Relaxed structures: I-42m Cu2ZnSiTe4(110) on Pn-3m Cu2O(110)

1 cell of Cu2ZnSiTe4(110) on 2 of Cu2O(110), with [1-11] along [1-11]; the film is strained by +1.2% and +0.7% in the plane and −0.8% along its normal. The learned potential PET-MAD placed the film on the substrate, for up to three pairs of terminations. DFT then relaxed up to 6 Å on each side of the interface, with the rest of the substrate held and the rest of the film rigid, and the same atoms of each slab alone.

The interface (76 Cu, 32 O, 6 Si, 24 Te and 6 Zn atoms), relaxed in r2SCAN+rVV10:
144
Lattice="4.2398 5.996 0 -4.2398 5.996 0 0 0 64" pbc="T T F"
Cu 1.817 3.002 7.658
Cu 1.818 8.998 7.658
O 0.049 3.002 8.311
O -1.995 6.001 8.341
O 2.245 6.001 8.341
O 0.049 8.998 8.311
Cu -0.877 1.411 8.469
Cu -0.875 4.595 8.473
Cu -0.877 7.407 8.469
Cu -0.875 10.591 8.473
Cu -3.097 6.001 9.787
Cu 1.143 6.001 9.787
Cu 0.923 2.997 9.974
Cu 0.923 8.993 9.974
Cu -1 1.518 11.331
Cu -0.996 4.486 11.325
O -4.189 6.001 11.287
O 0.05 6.001 11.287
Cu -1 7.514 11.331
Cu -0.996 10.482 11.325
O -2.087 3.004 11.354
O -2.087 9 11.354
Cu 1.06 2.998 12.809
Cu -3.18 5.996 12.809
Cu 1.06 5.996 12.809
Cu 1.06 8.994 12.809
Cu -1.06 1.499 14.308
O 0 2.998 14.308
Cu -1.06 4.497 14.308
Cu 3.18 4.497 14.308
O -2.12 5.996 14.308
O 2.12 5.996 14.308
Cu -1.06 7.495 14.308
O 0 8.994 14.308
Cu 1.06 2.998 15.807
Cu -3.18 5.996 15.807
Cu 1.06 5.996 15.807
Cu 1.06 8.994 15.807
O 0 0 17.306
Cu -1.06 1.499 17.306
O -2.12 2.998 17.306
O 2.12 2.998 17.306
Cu -1.06 4.497 17.306
Cu 3.18 4.497 17.306
O 0 5.996 17.306
Cu -1.06 7.495 17.306
Cu 1.06 2.998 18.805
Cu -3.18 5.996 18.805
Cu 1.06 5.996 18.805
Cu 1.06 8.994 18.805
Cu -1.06 1.499 20.304
O 0 2.998 20.304
Cu -1.06 4.497 20.304
Cu 3.18 4.497 20.304
O -2.12 5.996 20.304
O 2.12 5.996 20.304
Cu -1.06 7.495 20.304
O 0 8.994 20.304
Cu 1.06 2.998 21.803
Cu -3.18 5.996 21.803
Cu 1.06 5.996 21.803
Cu 1.06 8.994 21.803
O 0 0 23.302
Cu -1.06 1.499 23.302
O -2.12 2.998 23.302
O 2.12 2.998 23.302
Cu -1.06 4.497 23.302
Cu 3.18 4.497 23.302
O 0 5.996 23.302
Cu -1.06 7.495 23.302
Cu 1.06 2.998 24.801
Cu -3.18 5.996 24.801
Cu 1.06 5.996 24.801
Cu 1.06 8.994 24.801
O -0.08 9.017 26.233
Cu -1.057 1.505 26.274
O 0.063 2.975 26.333
Cu -1.001 4.47 26.273
Cu 3.11 4.527 26.28
O -2.077 5.957 26.262
O 2.06 6.033 26.333
Cu -1.073 7.484 26.258
Cu -3.196 5.953 27.716
Cu 1.029 9.081 27.687
Cu 1.138 2.957 27.842
Cu 1.044 6.005 27.882
Cu -1.096 1.573 28.877
O -2.146 3.109 29.125
Cu -1.047 4.532 29.234
Cu 3.14 4.509 29.196
O 4.188 6.006 29.178
Cu -1.082 7.377 29.383
O -2.052 8.939 29.384
O 0.078 5.958 29.466
Cu 0.738 2.549 30.484
Cu -2.945 5.732 30.53
Cu 1.553 6.409 30.566
Te -1.3 2.121 31.736
Te -2.933 4.98 32.995
Te 1.529 4.791 33.084
Si 3.483 6.469 33.501
Zn -0.653 6.045 33.744
Cu 1.397 3.507 35.31
Cu 1.429 9.546 35.272
Te -0.717 2.07 35.449
Te -0.698 8.05 35.427
Te -2.741 4.923 37.455
Te 1.363 4.931 37.454
Si -0.69 6.462 37.454
Zn 3.556 6.468 37.452
Cu 1.453 3.46 39.54
Te -0.667 8.028 39.475
Cu 1.454 9.453 39.545
Te -0.666 2.03 39.608
Te -2.877 4.931 41.63
Te 1.499 4.923 41.631
Zn -0.683 6.468 41.628
Si 3.55 6.462 41.63
Te -0.667 2.032 43.651
Cu 1.454 3.457 43.721
Cu 1.453 9.456 43.716
Te -0.665 8.027 43.784
Te -2.741 4.923 45.806
Te 1.363 4.931 45.806
Si -0.69 6.462 45.806
Zn 3.556 6.468 45.804
Te -0.667 8.028 47.827
Cu 1.453 3.46 47.892
Cu 1.454 9.453 47.896
Te -0.666 2.03 47.96
Te -2.877 4.931 49.982
Te 1.499 4.923 49.982
Zn -0.683 6.468 49.98
Si 3.55 6.462 49.981
Te -0.677 2.067 51.97
Cu 1.379 9.401 52.042
Te -0.729 7.984 52.135
Cu 1.483 3.584 52.201
Zn 3.38 6.057 53.617
Te -2.741 4.987 54.061
Si -0.626 6.518 54.252
Te 1.281 4.815 54.443
Cu 0.695 9.27 55.578
Te -0.957 7.715 56.37

The strained slab of I-42m Cu2ZnSiTe4(110) alone (12 Cu, 6 Si, 24 Te and 6 Zn atoms), relaxed in r2SCAN+rVV10:
48
Lattice="4.2398 5.996 0 -4.2398 5.996 0 0 0 38.4" pbc="T T F"
Te -0.975 1.728 6.56
Cu 0.666 3.292 7.342
Te -2.963 4.822 8.492
Si 3.586 6.521 8.674
Te 1.475 4.985 8.861
Zn -0.873 6.071 9.313
Cu 1.464 9.582 10.725
Te -0.742 1.992 10.773
Cu 1.363 3.413 10.874
Te -0.698 8.072 10.964
Te -2.764 4.915 12.939
Te 1.34 4.924 12.938
Si -0.713 6.455 12.938
Zn 3.533 6.461 12.936
Cu 1.43 3.452 15.024
Te -0.69 8.02 14.959
Cu 1.431 9.445 15.029
Te -0.689 2.023 15.093
Te -2.9 4.924 17.114
Te 1.476 4.915 17.115
Zn -0.707 6.461 17.112
Si 3.527 6.455 17.114
Te -0.69 2.024 19.135
Cu 1.431 3.449 19.205
Cu 1.43 9.448 19.2
Te -0.689 8.019 19.268
Te -2.764 4.915 21.291
Te 1.34 4.924 21.29
Si -0.713 6.455 21.29
Zn 3.533 6.461 21.288
Te -0.69 8.02 23.311
Te -0.689 2.023 23.444
Cu 1.43 3.452 23.376
Cu 1.431 9.445 23.381
Te -2.9 4.924 25.466
Te 1.476 4.915 25.467
Zn -0.707 6.461 25.464
Si 3.527 6.455 25.466
Te -0.701 2.06 27.454
Cu 1.356 9.394 27.526
Te -0.752 7.976 27.619
Cu 1.459 3.576 27.685
Zn 3.357 6.049 29.101
Te -2.764 4.979 29.545
Si -0.65 6.51 29.736
Te 1.258 4.807 29.927
Cu 0.672 9.262 31.063
Te -0.98 7.707 31.854
